Tetragonal CaMgAu5 from first principles

This crystal was modelled from CaMgAg5 (I-4m2; itself a constructed crystal) by replacing Ag by Au.

Structure relaxed by r2SCAN in our DFT code. Relaxed separately: PBEsol (our DFT code), r2SCAN+D3(BJ)-ATM+SOC (our DFT code) and the machine-learned potential PET-OMAD-S.

Computing times, on virtual CPUs of a shared AMD EPYC server
Method | k-points | One run
r2SCAN (our DFT code) | 8×8×8 | 81 s on 1 CPU
r2SCAN (VASP) | 8×8×8 | not given
PBEsol (our DFT code) | 8×8×8 | 46 s on 1 CPU
r2SCAN+D3(BJ)-ATM+SOC (our DFT code) | 8×8×8 | 85 s on 2 CPUs
HSE06 (our DFT code) | 7×7×7 | 58 s on 8 CPUs
HSE12s (our DFT code) | 7×7×7 | 71 s on 8 CPUs
PET-OMAD-S | n/a | under 1 s on 1 CPU
One run is the wall time to compute the 7-atom cell from scratch, at fixed geometry with those k-points, plus any analysis of its bands, orbitals and charges, which differs between methods.

The density of states is a broadened average over interpolated bands, and can be 20% or more from the value at the Fermi level itself.

The crystal is tetragonal (I-4m2). Its primitive cell in JSON:
{"lattice_angstrom": [[-3.5569, 3.5569, 2.6844], [3.5569, -3.5569, 2.6844], [3.5569, 3.5569, -2.6844]], "species": ["Mg", "Ca", "Au", "Au", "Au", "Au", "Au"], "fractional": [[0.75, 0.25, 0.5], [0.0, 0.0, 0.0], [0.25, 0.75, 0.5], [0.3018, 0.3018, 0.6037], [0.6982, 0.3018, 0.0], [0.6982, 0.6982, 0.3963], [0.3018, 0.6982, 0.0]]}

At 0 K, PET-OMAD-S finds no imaginary vibration in a supercell of 56 atoms.

Property | r2SCAN | PBEsol | r2SCAN+D3(BJ)-ATM+SOC | PET-OMAD-S
Formation energy (eV/atom) | −0.573 | −0.538 | −0.579 | −0.533
Volume per atom (Å³) | 19.41 | 18.93 | 18.98 | 18.82
Bulk modulus (GPa) | n/a | n/a | n/a | 104
Density of states within 0.4 eV of E_F (states/eV per atom) | 0.33 | 0.35 | 0.33 | n/a

It has no band gap in r2SCAN. It has none in HSE06 or HSE12s either.